Relaxed structures from a DFT study of Al on Ge's site next to a vacancy of O in GeO2 (P42/mnm)

They can include metastable forms, forms that only their symmetry keeps from distorting, and reference structures, such as a clean host or a free molecule. Many lattices were held, and may come from another functional. Learned potentials proposed many of the starting structures, and made any amorphous part.

A supercell with the defect (1 Al, 47 Ge and 95 O atoms, charge -1), relaxed in r2SCAN:
143
Lattice="0 8.8233 8.6103 8.8233 0 -8.6103 0 8.8233 -8.6103" pbc="T T T"
O 7.482 7.473 -14.35
O 7.97 5.265 -12.903
O 5.269 7.966 -12.909
O 7.959 9.675 -12.915
O 7.484 7.466 -11.48
Ge 4.408 8.827 -11.475
O 5.759 10.174 -11.481
O 7.47 11.889 -11.489
Ge 8.82 13.239 -11.518
Ge 8.82 4.415 -11.443
O 5.274 7.961 -10.056
O 7.974 9.692 -10.054
O 7.97 14.088 -10.059
O 7.983 5.252 -9.996
Ge 6.641 6.594 -10.043
O 3.554 9.681 -10.029
Ge 6.62 11.031 -10.049
O 5.265 12.372 -10.042
O 7.463 3.037 -8.593
Ge 4.409 4.416 -8.614
O 5.731 5.775 -8.625
O 3.07 7.462 -8.614
O 7.46 7.504 -8.625
Ge 4.432 8.803 -8.617
Ge 8.819 8.826 -8.614
O 5.773 10.165 -8.614
O 7.476 11.888 -8.613
O 5.762 14.576 -8.612
O 7.482 16.296 -8.612
O 7.943 0.837 -7.176
Ge 6.598 2.189 -7.176
O 5.258 3.554 -7.176
O 3.545 5.265 -7.176
O 7.887 5.349 -7.176
Ge 2.204 6.617 -7.176
Ge 6.596 6.639 -7.176
O 5.285 7.95 -7.176
O 0.864 7.965 -7.176
O 3.611 9.624 -7.175
O 7.97 9.69 -7.176
Al 2.352 10.883 -7.175
Ge 6.618 11.031 -7.176
O 5.27 12.371 -7.176
O 7.97 14.088 -7.176
Ge 6.62 15.438 -7.176
O 7.462 3.037 -5.758
O 1.33 10.205 -5.782
O 3.03 11.905 -5.782
O 5.745 1.343 -5.737
O 3.059 3.064 -5.734
Ge 4.409 4.416 -5.737
O 1.347 5.759 -5.738
O 5.731 5.775 -5.727
O 3.069 7.462 -5.737
O 7.46 7.504 -5.726
Ge 0.019 8.848 -5.744
Ge 4.432 8.803 -5.734
Ge 8.819 8.826 -5.737
O 5.773 10.166 -5.737
O 7.476 11.888 -5.738
Ge 4.387 13.216 -5.744
O 5.762 14.576 -5.739
O 7.983 5.252 -4.356
O 3.552 0.86 -4.298
Ge 2.202 2.21 -4.289
Ge 6.617 2.204 -4.308
O 0.855 3.557 -4.29
O 5.265 3.552 -4.306
O 3.543 5.262 -4.297
Ge 2.204 6.615 -4.303
Ge 6.641 6.594 -4.308
O 0.863 7.97 -4.309
O 5.274 7.961 -4.295
O 3.554 9.681 -4.322
O 7.974 9.692 -4.297
Ge 2.195 11.04 -4.348
Ge 6.62 11.031 -4.303
O 0.86 12.375 -4.321
O 5.265 12.371 -4.309
O 3.56 14.099 -4.304
Ge 6.621 15.438 -4.309
O 3.063 3.06 -2.855
Ge 4.41 4.407 -2.867
O 1.346 5.766 -2.863
O 5.77 5.751 -2.871
O 3.061 7.476 -2.871
O 7.484 7.466 -2.871
Ge 0.005 8.825 -2.874
Ge 4.408 8.827 -2.877
O 1.352 10.172 -2.886
O 5.759 10.174 -2.871
O 3.063 11.883 -2.886
O 7.47 11.889 -2.863
Ge 4.41 13.23 -2.874
O 1.346 14.589 -2.878
O 5.77 14.574 -2.87
O 3.061 16.299 -2.87
Ge 2.202 11.033 -1.452
O 0.855 12.38 -1.451
Ge 2.195 2.217 -1.392
O 0.86 3.552 -1.42
O 3.56 5.275 -1.437
Ge 2.208 6.618 -1.433
Ge 6.621 6.615 -1.432
O 0.86 7.97 -1.435
O 5.269 7.966 -1.441
O 3.552 9.683 -1.443
O 7.96 9.675 -1.436
Ge 6.617 11.027 -1.433
O 5.266 12.375 -1.435
O 3.543 14.084 -1.444
Ge 2.204 15.439 -1.438
O 0.864 16.793 -1.431
Ge 0.019 0.025 0.003
O 1.33 1.382 0.041
O 3.03 3.081 0.041
Ge 4.387 4.393 0.003
O 1.375 5.772 0.017
O 3.069 7.49 -0.004
Ge 4.411 8.824 -0.005
O 1.348 10.176 -0.006
O 5.745 10.166 -0.004
O 3.059 11.887 -0.006
Ge 0.001 13.234 -0.01
O 1.347 14.582 -0.003
Ge 0.04 4.371 0.119
O 3.575 5.292 1.435
Ge 2.223 6.637 1.435
O 0.858 7.977 1.435
O 5.268 7.967 1.435
O 3.552 9.683 1.435
Ge 2.205 11.03 1.435
O 0.857 12.378 1.435
Ge 0.041 4.371 2.751
O 1.375 5.773 2.853
O 3.069 7.49 2.874
Ge 4.411 8.824 2.874
O 1.348 10.176 2.876
Ge 0.001 13.234 2.88
Ge 2.208 6.618 4.303
O 0.86 7.969 4.305
Ge 0.005 8.825 5.744
O 1.352 10.172 5.755
